Relaxed structures from a DFT study of Au on Pt's site at the coherent twin boundary on (111) in Pt (Fm-3m)

They can include metastable forms and reference structures, such as a clean host or a free molecule. Learned potentials proposed many of the starting structures, and made any amorphous part.

A guest at one site (AuPt191), relaxed in r2SCAN:
192
Lattice="8.3613 -4.8274 0 0 9.6548 0 0 0 36.4897" pbc="T T T"
Pt 5.574 -3.218 2.235
Pt 1.395 -0.805 2.232
Pt 4.179 -0.805 2.232
Pt 6.964 -0.802 2.232
Pt 0.001 1.61 2.232
Pt 2.787 1.609 2.233
Pt 5.574 1.61 2.232
Pt 1.393 4.022 2.232
Pt 4.181 4.022 2.232
Pt 6.972 4.025 2.232
Pt 0 6.437 2.235
Pt 2.787 6.432 2.232
Pt 6.971 -4.019 4.51
Pt 5.569 -1.608 4.51
Pt 8.351 -1.603 4.497
Pt 1.394 0.805 4.506
Pt 4.18 0.805 4.506
Pt 6.964 0.809 4.51
Pt 2.787 3.217 4.506
Pt 5.585 3.224 4.497
Pt 1.392 5.627 4.51
Pt 4.182 5.627 4.51
Pt 0.005 8.047 4.51
Pt 2.787 8.034 4.497
Pt 6.967 -2.412 6.78
Pt 0.005 0.003 6.784
Pt 2.787 -0.009 6.767
Pt 5.569 0.003 6.784
Pt 8.36 -0.001 6.78
Pt 1.386 2.418 6.767
Pt 4.188 2.418 6.767
Pt 6.968 2.415 6.78
Pt 2.787 4.822 6.784
Pt 5.576 4.827 6.78
Pt 1.395 7.24 6.78
Pt 4.179 7.24 6.78
Pt 5.574 -3.218 9.085
Pt 8.34 -3.216 9.085
Pt 4.19 -0.824 9.085
Pt 6.966 -0.804 9.085
Au 2.787 1.609 9.085
Pt 5.596 1.611 9.085
Pt 1.381 4.041 9.085
Pt 4.193 4.041 9.085
Pt 6.97 4.024 9.085
Pt 0 6.437 9.085
Pt 2.787 6.434 9.085
Pt 1.384 8.831 9.085
Pt 6.967 -2.412 11.391
Pt 0.005 0.003 11.387
Pt 2.787 -0.009 11.404
Pt 5.569 0.003 11.387
Pt 8.36 -0.001 11.391
Pt 1.386 2.418 11.404
Pt 4.188 2.418 11.404
Pt 6.968 2.415 11.391
Pt 2.787 4.822 11.387
Pt 5.576 4.827 11.391
Pt 1.395 7.24 11.391
Pt 4.179 7.24 11.391
Pt 6.971 -4.019 13.661
Pt 5.569 -1.608 13.661
Pt 8.351 -1.603 13.673
Pt 1.394 0.805 13.664
Pt 4.18 0.805 13.664
Pt 6.964 0.809 13.661
Pt 2.787 3.217 13.664
Pt 5.585 3.224 13.673
Pt 1.392 5.627 13.661
Pt 4.182 5.627 13.661
Pt 0.005 8.047 13.661
Pt 2.787 8.034 13.673
Pt 5.574 -3.218 15.936
Pt 1.395 -0.805 15.938
Pt 4.179 -0.805 15.938
Pt 6.964 -0.802 15.938
Pt 0.001 1.61 15.938
Pt 2.787 1.609 15.938
Pt 5.574 1.61 15.938
Pt 1.393 4.022 15.938
Pt 4.181 4.022 15.938
Pt 6.972 4.025 15.938
Pt 0 6.437 15.936
Pt 2.787 6.432 15.938
Pt 4.181 -2.414 18.212
Pt 6.968 -2.414 18.212
Pt -0.001 0 18.211
Pt 2.787 0 18.213
Pt 5.575 0 18.211
Pt 1.393 2.414 18.213
Pt 4.181 2.414 18.213
Pt 6.968 2.413 18.212
Pt 0 4.828 18.212
Pt 2.787 4.828 18.211
Pt 5.574 4.828 18.212
Pt 1.393 7.241 18.212
Pt 6.968 -4.023 20.487
Pt 2.787 -1.609 20.487
Pt 5.574 -1.609 20.487
Pt 1.393 0.804 20.486
Pt 4.181 0.804 20.486
Pt 6.968 0.805 20.487
Pt 0 3.218 20.487
Pt 2.787 3.219 20.486
Pt 5.574 3.218 20.487
Pt 1.394 5.632 20.487
Pt 4.181 5.632 20.487
Pt 0 8.046 20.487
Pt 5.574 -3.218 22.761
Pt 1.394 -0.804 22.76
Pt 4.181 -0.804 22.76
Pt 6.968 -0.805 22.761
Pt 0 1.609 22.76
Pt 2.787 1.609 22.76
Pt 5.574 1.609 22.76
Pt 1.394 4.023 22.76
Pt 4.18 4.023 22.76
Pt 6.968 4.023 22.761
Pt 0 6.437 22.761
Pt 2.787 6.437 22.761
Pt 4.181 -2.414 25.03
Pt 6.968 -2.414 25.03
Pt 0 0 25.03
Pt 2.787 0 25.03
Pt 5.574 0 25.03
Pt 1.393 2.414 25.03
Pt 4.181 2.414 25.03
Pt 6.968 2.414 25.03
Pt 0 4.827 25.03
Pt 2.787 4.827 25.03
Pt 5.574 4.827 25.03
Pt 1.394 7.241 25.03
Pt 6.968 -4.023 27.33
Pt 2.787 -1.609 27.33
Pt 5.574 -1.609 27.33
Pt 1.393 0.804 27.33
Pt 4.181 0.804 27.33
Pt 6.968 0.805 27.33
Pt 0 3.218 27.33
Pt 2.787 3.218 27.33
Pt 5.574 3.218 27.33
Pt 1.393 5.632 27.33
Pt 4.181 5.632 27.33
Pt 0 8.046 27.33
Pt 4.181 -2.414 29.63
Pt 6.968 -2.414 29.63
Pt 0 0 29.63
Pt 2.787 0 29.63
Pt 5.574 0 29.63
Pt 1.393 2.414 29.63
Pt 4.181 2.414 29.63
Pt 6.968 2.414 29.63
Pt 0 4.827 29.63
Pt 2.787 4.827 29.63
Pt 5.574 4.827 29.63
Pt 1.394 7.241 29.63
Pt 5.574 -3.218 31.9
Pt 1.394 -0.804 31.9
Pt 4.181 -0.804 31.9
Pt 6.968 -0.805 31.9
Pt 0 1.609 31.9
Pt 2.787 1.609 31.9
Pt 5.574 1.609 31.9
Pt 1.394 4.023 31.9
Pt 4.18 4.023 31.9
Pt 6.968 4.023 31.9
Pt 0 6.437 31.9
Pt 2.787 6.437 31.9
Pt 6.968 -4.023 34.173
Pt 2.787 -1.609 34.173
Pt 5.574 -1.609 34.173
Pt 1.393 0.804 34.174
Pt 4.181 0.804 34.174
Pt 6.968 0.805 34.173
Pt 0 3.218 34.173
Pt 2.787 3.219 34.174
Pt 5.574 3.218 34.173
Pt 1.394 5.632 34.173
Pt 4.181 5.632 34.173
Pt 0 8.046 34.173
Pt 4.181 -2.414 36.448
Pt 6.968 -2.414 36.448
Pt -0.001 0 36.449
Pt 2.787 0 36.447
Pt 5.575 0 36.449
Pt 1.393 2.414 36.447
Pt 4.181 2.414 36.447
Pt 6.968 2.413 36.448
Pt 0 4.828 36.448
Pt 2.787 4.828 36.449
Pt 5.574 4.828 36.448
Pt 1.393 7.241 36.448

A guest at one site (AuPt191), relaxed in r2SCAN:
192
Lattice="8.3613 -4.8274 0 0 9.6548 0 0 0 36.4897" pbc="T T T"
Pt 5.563 -3.212 2.224
Pt 1.393 -0.804 2.235
Pt 4.177 -0.8 2.235
Pt 6.966 -0.81 2.235
Pt 0 1.608 2.235
Pt 2.798 1.615 2.224
Pt 5.58 1.61 2.235
Pt 1.395 4.017 2.235
Pt 4.185 4.027 2.235
Pt 6.969 4.023 2.235
Pt 0 6.424 2.224
Pt 2.781 6.438 2.235
Pt 6.96 -4.018 4.498
Pt 2.784 -1.608 4.514
Pt 5.574 -1.609 4.508
Pt 1.401 0.809 4.498
Pt 4.181 0.805 4.508
Pt 6.968 0.804 4.508
Pt 0 3.215 4.514
Pt 2.787 3.218 4.508
Pt 5.577 3.22 4.514
Pt 1.393 5.632 4.508
Pt 4.181 5.632 4.508
Pt 0 8.037 4.498
Pt 4.182 -2.414 6.781
Pt 6.961 -2.401 6.785
Au 0 0 6.801
Pt 2.802 0 6.785
Pt 5.574 0 6.781
Pt 1.401 2.427 6.785
Pt 4.18 2.413 6.781
Pt 6.96 2.401 6.785
Pt 0 4.829 6.781
Pt 2.787 4.827 6.781
Pt 5.559 4.827 6.785
Pt 1.401 7.228 6.785
Pt 5.58 -3.221 9.085
Pt 1.411 -0.815 9.11
Pt 4.184 -0.806 9.087
Pt 6.967 -0.8 9.087
Pt 0 1.629 9.11
Pt 2.782 1.606 9.085
Pt 5.571 1.607 9.087
Pt 1.394 4.027 9.087
Pt 4.177 4.021 9.087
Pt 6.95 4.013 9.11
Pt 0 6.443 9.085
Pt 2.791 6.434 9.087
Pt 4.176 -2.411 11.388
Pt 6.962 -2.414 11.397
Pt 0 0 11.391
Pt 2.79 0.005 11.397
Pt 5.574 0 11.391
Pt 1.399 2.413 11.397
Pt 4.186 2.417 11.388
Pt 6.971 2.409 11.397
Pt 0 4.822 11.388
Pt 2.787 4.827 11.391
Pt 5.572 4.832 11.397
Pt 1.39 7.236 11.397
Pt 6.968 -4.023 13.665
Pt 2.786 -1.608 13.663
Pt 5.572 -1.609 13.662
Pt 1.393 0.804 13.665
Pt 4.182 0.806 13.662
Pt 6.969 0.803 13.662
Pt 0 3.217 13.663
Pt 2.789 3.218 13.662
Pt 5.575 3.219 13.663
Pt 1.393 5.63 13.662
Pt 4.179 5.634 13.662
Pt 0 8.046 13.665
Pt 5.574 -3.218 15.936
Pt 1.394 -0.805 15.937
Pt 4.181 -0.804 15.935
Pt 6.968 -0.805 15.935
Pt 0 1.609 15.937
Pt 2.788 1.609 15.936
Pt 5.574 1.609 15.935
Pt 1.394 4.023 15.935
Pt 4.181 4.023 15.935
Pt 6.968 4.023 15.937
Pt 0 6.436 15.936
Pt 2.787 6.436 15.935
Pt 4.181 -2.414 18.211
Pt 6.968 -2.414 18.211
Pt 0 0 18.211
Pt 2.787 0 18.211
Pt 5.574 0 18.21
Pt 1.394 2.414 18.211
Pt 4.181 2.414 18.211
Pt 6.968 2.414 18.211
Pt 0 4.827 18.211
Pt 2.787 4.827 18.21
Pt 5.574 4.827 18.211
Pt 1.394 7.241 18.211
Pt 6.968 -4.023 20.486
Pt 2.787 -1.609 20.485
Pt 5.574 -1.609 20.485
Pt 1.393 0.804 20.486
Pt 4.181 0.805 20.485
Pt 6.968 0.805 20.485
Pt 0 3.218 20.485
Pt 2.787 3.218 20.485
Pt 5.574 3.218 20.485
Pt 1.394 5.632 20.485
Pt 4.181 5.632 20.485
Pt 0 8.046 20.486
Pt 5.574 -3.218 22.759
Pt 1.394 -0.805 22.759
Pt 4.181 -0.804 22.759
Pt 6.968 -0.805 22.759
Pt 0 1.609 22.759
Pt 2.787 1.609 22.759
Pt 5.574 1.609 22.759
Pt 1.394 4.023 22.759
Pt 4.181 4.023 22.759
Pt 6.968 4.023 22.759
Pt 0 6.436 22.759
Pt 2.787 6.437 22.759
Pt 4.18 -2.414 25.029
Pt 6.968 -2.414 25.029
Pt 0 0 25.03
Pt 2.787 0 25.029
Pt 5.574 0 25.028
Pt 1.394 2.414 25.029
Pt 4.181 2.414 25.029
Pt 6.968 2.414 25.029
Pt 0 4.827 25.029
Pt 2.787 4.827 25.028
Pt 5.574 4.827 25.029
Pt 1.393 7.241 25.029
Pt 6.968 -4.023 27.33
Pt 2.787 -1.609 27.329
Pt 5.574 -1.609 27.329
Pt 1.394 0.805 27.33
Pt 4.181 0.805 27.329
Pt 6.968 0.804 27.329
Pt 0 3.218 27.329
Pt 2.787 3.218 27.329
Pt 5.574 3.218 27.329
Pt 1.393 5.632 27.329
Pt 4.18 5.632 27.329
Pt 0 8.045 27.33
Pt 4.181 -2.414 29.629
Pt 6.968 -2.414 29.63
Pt 0 0 29.63
Pt 2.787 0 29.63
Pt 5.574 0 29.628
Pt 1.393 2.414 29.63
Pt 4.18 2.413 29.629
Pt 6.968 2.414 29.63
Pt 0 4.828 29.629
Pt 2.787 4.827 29.628
Pt 5.575 4.827 29.63
Pt 1.394 7.242 29.63
Pt 5.574 -3.218 31.899
Pt 1.394 -0.805 31.901
Pt 4.181 -0.805 31.898
Pt 6.968 -0.804 31.898
Pt 0 1.609 31.901
Pt 2.787 1.609 31.899
Pt 5.574 1.609 31.898
Pt 1.393 4.023 31.898
Pt 4.181 4.023 31.898
Pt 6.968 4.023 31.901
Pt 0 6.437 31.899
Pt 2.787 6.437 31.898
Pt 6.968 -4.023 34.173
Pt 2.788 -1.61 34.173
Pt 5.575 -1.609 34.171
Pt 1.393 0.805 34.173
Pt 4.181 0.804 34.171
Pt 6.967 0.805 34.171
Pt 0 3.22 34.173
Pt 2.787 3.218 34.171
Pt 5.573 3.218 34.173
Pt 1.394 5.632 34.171
Pt 4.181 5.632 34.171
Pt 0 8.046 34.173
Pt 4.177 -2.412 36.446
Pt 6.967 -2.415 36.447
Pt 0 0 36.45
Pt 2.786 0.001 36.447
Pt 5.574 0 36.448
Pt 1.394 2.412 36.447
Pt 4.184 2.416 36.446
Pt 6.969 2.414 36.447
Pt 0 4.824 36.446
Pt 2.787 4.827 36.448
Pt 5.575 4.828 36.447
Pt 1.392 7.241 36.447

A guest at one site (AuPt191), relaxed in r2SCAN:
192
Lattice="8.3613 -4.8274 0 0 9.6548 0 0 0 36.4897" pbc="T T T"
Pt 5.573 -3.217 2.235
Pt 8.351 -3.212 2.218
Pt 4.177 -0.802 2.239
Pt 6.966 -0.804 2.235
Pt 2.797 1.615 2.218
Pt 5.576 1.611 2.235
Pt 1.394 4.019 2.239
Pt 4.183 4.023 2.235
Pt 6.971 4.025 2.239
Pt 0 6.434 2.235
Pt 2.787 6.434 2.235
Pt 1.394 8.838 2.218
Pt 5.573 -1.609 4.514
Pt 8.353 -1.597 4.513
Au 1.394 0.805 4.508
Pt 4.195 0.805 4.513
Pt 6.968 0.805 4.514
Pt 2.795 3.231 4.513
Pt 5.575 3.219 4.514
Pt 8.354 3.205 4.513
Pt 1.394 5.631 4.514
Pt 4.181 5.632 4.514
Pt 6.953 5.633 4.513
Pt 2.794 8.033 4.513
Pt 4.181 -2.414 6.789
Pt 6.97 -2.415 6.784
Pt 2.796 -0.005 6.801
Pt 5.574 0 6.789
Pt 1.394 2.423 6.801
Pt 4.178 2.412 6.784
Pt 6.967 2.414 6.789
Pt 0 4.828 6.789
Pt 2.787 4.828 6.789
Pt 5.574 4.827 6.789
Pt 8.353 4.823 6.801
Pt 1.394 7.244 6.784
Pt 1.394 -0.802 9.089
Pt 4.194 -0.812 9.102
Pt 6.976 -0.806 9.09
Pt 0.002 1.608 9.089
Pt 2.785 1.608 9.089
Pt 5.569 1.603 9.09
Pt 8.359 1.617 9.09
Pt 1.394 4.038 9.102
Pt 4.173 4.021 9.09
Pt 6.954 4.015 9.102
Pt 2.79 6.444 9.09
Pt 5.579 6.431 9.09
Pt 4.183 -2.415 11.395
Pt 6.969 -2.414 11.392
Pt 0 0 11.39
Pt 2.787 0 11.39
Pt 5.576 -0.001 11.395
Pt 1.394 2.414 11.39
Pt 4.18 2.413 11.392
Pt 6.966 2.413 11.395
Pt 0 4.83 11.395
Pt 2.787 4.83 11.395
Pt 5.572 4.826 11.395
Pt 1.394 7.242 11.392
Pt 6.968 -4.023 13.662
Pt 2.787 -1.609 13.662
Pt 5.575 -1.609 13.664
Pt 1.394 0.805 13.661
Pt 4.18 0.805 13.662
Pt 6.968 0.805 13.662
Pt 0 3.218 13.662
Pt 2.787 3.218 13.662
Pt 5.574 3.218 13.664
Pt 1.394 5.632 13.664
Pt 4.181 5.632 13.662
Pt 0 8.046 13.662
Pt 5.574 -3.218 15.935
Pt 1.394 -0.805 15.935
Pt 4.18 -0.804 15.935
Pt 6.968 -0.804 15.935
Pt 0 1.609 15.935
Pt 2.787 1.609 15.935
Pt 5.574 1.609 15.935
Pt 1.394 4.022 15.935
Pt 4.181 4.023 15.935
Pt 6.968 4.023 15.935
Pt 0 6.436 15.935
Pt 2.787 6.436 15.935
Pt 4.18 -2.414 18.21
Pt 6.968 -2.414 18.21
Pt 0 0 18.21
Pt 2.787 0 18.21
Pt 5.574 0 18.21
Pt 1.394 2.414 18.21
Pt 4.181 2.414 18.21
Pt 6.968 2.414 18.21
Pt 0 4.827 18.21
Pt 2.787 4.827 18.21
Pt 5.574 4.828 18.21
Pt 1.394 7.241 18.21
Pt 6.968 -4.023 20.485
Pt 2.787 -1.609 20.485
Pt 5.574 -1.609 20.485
Pt 1.394 0.805 20.485
Pt 4.181 0.804 20.485
Pt 6.968 0.805 20.485
Pt 0 3.218 20.485
Pt 2.787 3.218 20.485
Pt 5.574 3.218 20.485
Pt 1.394 5.632 20.485
Pt 4.181 5.632 20.485
Pt 0 8.046 20.485
Pt 5.574 -3.218 22.758
Pt 1.394 -0.805 22.758
Pt 4.181 -0.805 22.758
Pt 6.968 -0.805 22.758
Pt 0 1.609 22.758
Pt 2.787 1.609 22.758
Pt 5.574 1.609 22.758
Pt 1.394 4.023 22.758
Pt 4.181 4.023 22.758
Pt 6.968 4.023 22.758
Pt 0 6.437 22.758
Pt 2.787 6.437 22.758
Pt 4.181 -2.414 25.028
Pt 6.968 -2.414 25.028
Pt 0 0 25.028
Pt 2.787 0 25.028
Pt 5.574 0 25.028
Pt 1.394 2.414 25.028
Pt 4.18 2.414 25.028
Pt 6.968 2.414 25.028
Pt 0 4.827 25.028
Pt 2.787 4.827 25.028
Pt 5.574 4.827 25.028
Pt 1.394 7.241 25.028
Pt 6.968 -4.023 27.328
Pt 2.787 -1.609 27.328
Pt 5.575 -1.609 27.327
Pt 1.394 0.805 27.327
Pt 4.18 0.804 27.328
Pt 6.968 0.805 27.327
Pt 0 3.218 27.328
Pt 2.787 3.218 27.328
Pt 5.574 3.218 27.327
Pt 1.394 5.632 27.327
Pt 4.181 5.632 27.327
Pt 0 8.046 27.328
Pt 4.181 -2.414 29.627
Pt 6.968 -2.414 29.628
Pt 0 0 29.628
Pt 2.787 0 29.628
Pt 5.574 0 29.627
Pt 1.394 2.414 29.628
Pt 4.181 2.414 29.628
Pt 6.968 2.414 29.627
Pt 0 4.827 29.627
Pt 2.787 4.827 29.627
Pt 5.574 4.827 29.627
Pt 1.394 7.241 29.628
Pt 5.574 -3.218 31.897
Pt 1.394 -0.805 31.897
Pt 4.181 -0.805 31.899
Pt 6.968 -0.804 31.897
Pt 0 1.609 31.897
Pt 2.787 1.609 31.897
Pt 5.574 1.609 31.897
Pt 1.394 4.024 31.899
Pt 4.181 4.023 31.897
Pt 6.967 4.022 31.899
Pt 0 6.436 31.897
Pt 2.787 6.436 31.897
Pt 6.968 -4.022 34.17
Pt 2.786 -1.609 34.17
Pt 5.571 -1.607 34.17
Pt 1.394 0.805 34.171
Pt 4.18 0.806 34.17
Pt 6.968 0.805 34.173
Pt -0.001 3.217 34.17
Pt 2.788 3.217 34.17
Pt 5.578 3.22 34.17
Pt 1.394 5.628 34.17
Pt 4.181 5.632 34.173
Pt 0.001 8.046 34.17
Pt 6.956 -2.407 36.437
Pt 0.001 0 36.446
Pt 2.786 0 36.446
Pt 5.57 0.005 36.449
Pt 8.359 -0.006 36.449
Pt 1.394 2.413 36.446
Pt 4.192 2.421 36.437
Pt 6.974 2.415 36.449
Pt 2.789 4.821 36.449
Pt 5.578 4.832 36.449
Pt 1.394 7.227 36.437
Pt 4.174 7.242 36.449

A guest at one site (AuPt191), relaxed in r2SCAN:
192
Lattice="8.3613 -4.8274 0 0 9.6548 0 0 0 36.4897" pbc="T T T"
Pt 5.574 -3.218 2.239
Pt 8.347 -3.218 2.239
Pt 4.188 -0.817 2.239
Pt 6.968 -0.805 2.239
Au 2.787 1.609 2.238
Pt 5.589 1.609 2.239
Pt 1.386 4.036 2.239
Pt 4.188 4.036 2.239
Pt 6.968 4.023 2.239
Pt 0 6.437 2.239
Pt 2.787 6.437 2.239
Pt 1.386 8.838 2.239
Pt 2.787 -1.605 4.513
Pt 5.576 -1.609 4.517
Pt 1.384 0.799 4.533
Pt 4.19 0.799 4.533
Pt 6.969 0.803 4.517
Pt 0.003 3.216 4.513
Pt 2.787 3.229 4.533
Pt 5.571 3.216 4.513
Pt 8.36 3.218 4.517
Pt 1.394 5.634 4.517
Pt 4.18 5.634 4.517
Pt 6.967 5.631 4.517
Pt 4.183 -2.408 6.787
Pt 6.972 -2.418 6.787
Pt 2.787 0.001 6.791
Pt 5.586 -0.007 6.8
Pt 1.394 2.413 6.791
Pt 4.18 2.413 6.791
Pt 6.964 2.409 6.787
Pt 0.006 4.826 6.787
Pt 2.787 4.841 6.8
Pt 5.568 4.826 6.787
Pt 8.35 4.821 6.8
Pt 1.392 7.247 6.787
Pt 5.574 -3.218 9.088
Pt 1.394 -0.804 9.093
Pt 4.18 -0.804 9.093
Pt 6.968 -0.804 9.091
Pt 0 1.61 9.093
Pt 2.787 1.609 9.092
Pt 5.574 1.61 9.093
Pt 1.393 4.022 9.093
Pt 4.181 4.022 9.093
Pt 6.968 4.023 9.091
Pt 0 6.437 9.088
Pt 2.787 6.436 9.091
Pt 6.967 -2.413 11.39
Pt 0.001 0 11.392
Pt 2.787 0 11.392
Pt 5.573 0 11.392
Pt 8.36 0 11.39
Pt 1.393 2.414 11.392
Pt 4.181 2.414 11.392
Pt 6.968 2.415 11.39
Pt 2.787 4.827 11.392
Pt 5.575 4.828 11.39
Pt 1.394 7.24 11.39
Pt 4.18 7.24 11.39
Pt 6.968 -4.022 13.66
Pt 2.787 -1.61 13.661
Pt 5.573 -1.609 13.66
Pt 1.394 0.805 13.662
Pt 4.18 0.805 13.662
Pt 6.967 0.805 13.66
Pt -0.001 3.219 13.661
Pt 2.787 3.218 13.662
Pt 5.575 3.219 13.661
Pt 1.393 5.631 13.66
Pt 4.181 5.631 13.66
Pt 0.001 8.046 13.66
Pt 5.574 -3.218 15.933
Pt 1.394 -0.805 15.934
Pt 4.181 -0.805 15.934
Pt 6.968 -0.804 15.934
Pt 0 1.609 15.934
Pt 2.787 1.609 15.935
Pt 5.574 1.609 15.934
Pt 1.393 4.023 15.934
Pt 4.181 4.023 15.934
Pt 6.968 4.023 15.934
Pt 0 6.437 15.933
Pt 2.787 6.436 15.934
Pt 4.181 -2.414 18.209
Pt 6.968 -2.414 18.209
Pt 0 0 18.209
Pt 2.787 0 18.209
Pt 5.574 0 18.209
Pt 1.393 2.414 18.209
Pt 4.181 2.414 18.209
Pt 6.968 2.414 18.209
Pt 0 4.827 18.209
Pt 2.787 4.827 18.209
Pt 5.574 4.827 18.209
Pt 1.393 7.241 18.209
Pt 6.968 -4.023 20.484
Pt 2.787 -1.609 20.484
Pt 5.574 -1.609 20.484
Pt 1.394 0.805 20.484
Pt 4.181 0.805 20.484
Pt 6.968 0.805 20.484
Pt 0 3.218 20.484
Pt 2.787 3.218 20.484
Pt 5.574 3.218 20.484
Pt 1.394 5.632 20.484
Pt 4.181 5.632 20.484
Pt 0 8.046 20.484
Pt 5.574 -3.218 22.756
Pt 1.393 -0.805 22.757
Pt 4.181 -0.805 22.757
Pt 6.968 -0.805 22.756
Pt 0 1.609 22.757
Pt 2.787 1.609 22.757
Pt 5.574 1.609 22.757
Pt 1.394 4.023 22.757
Pt 4.181 4.023 22.757
Pt 6.968 4.023 22.756
Pt 0 6.437 22.756
Pt 2.787 6.437 22.756
Pt 4.181 -2.414 25.026
Pt 6.968 -2.414 25.026
Pt 0 0 25.027
Pt 2.787 0 25.027
Pt 5.574 0 25.027
Pt 1.394 2.414 25.027
Pt 4.181 2.414 25.027
Pt 6.968 2.414 25.026
Pt 0 4.827 25.026
Pt 2.787 4.827 25.027
Pt 5.574 4.827 25.026
Pt 1.394 7.241 25.026
Pt 6.968 -4.023 27.326
Pt 2.787 -1.609 27.326
Pt 5.574 -1.609 27.326
Pt 1.394 0.805 27.328
Pt 4.181 0.805 27.328
Pt 6.968 0.805 27.326
Pt 0 3.218 27.326
Pt 2.787 3.218 27.328
Pt 5.574 3.218 27.326
Pt 1.394 5.632 27.326
Pt 4.181 5.632 27.326
Pt 0 8.046 27.326
Pt 4.181 -2.414 29.626
Pt 6.968 -2.414 29.626
Pt 2.787 0 29.626
Pt 5.575 0 29.627
Pt 1.393 2.414 29.626
Pt 4.181 2.414 29.626
Pt 6.968 2.413 29.626
Pt 0 4.828 29.626
Pt 2.787 4.828 29.627
Pt 5.574 4.828 29.626
Pt 8.36 4.827 29.627
Pt 1.393 7.241 29.626
Pt 5.574 -3.218 31.898
Pt 1.395 -0.805 31.896
Pt 4.179 -0.805 31.896
Pt 6.964 -0.802 31.896
Pt 0.001 1.61 31.896
Pt 2.787 1.609 31.897
Pt 5.574 1.61 31.896
Pt 1.393 4.022 31.896
Pt 4.181 4.022 31.896
Pt 6.971 4.025 31.896
Pt 0 6.437 31.898
Pt 2.787 6.432 31.896
Pt 6.972 -4.018 34.173
Pt 5.568 -1.608 34.173
Pt 8.35 -1.602 34.161
Pt 1.394 0.805 34.17
Pt 4.18 0.805 34.17
Pt 6.964 0.809 34.173
Pt 2.787 3.217 34.17
Pt 5.586 3.225 34.161
Pt 1.391 5.626 34.173
Pt 4.183 5.626 34.173
Pt 0.006 8.047 34.173
Pt 2.787 8.032 34.161
Pt 6.967 -2.413 36.449
Pt 2.787 -0.011 36.433
Pt 8.36 0.001 36.449
Pt 1.384 2.419 36.433
Pt 4.19 2.419 36.433
Pt 6.969 2.415 36.449
Pt 5.576 4.828 36.449
Pt 1.394 7.239 36.449
Pt 4.18 7.239 36.449
Pt 0.003 0.002 36.453
Pt 5.571 0.002 36.453
Pt 2.787 4.823 36.453
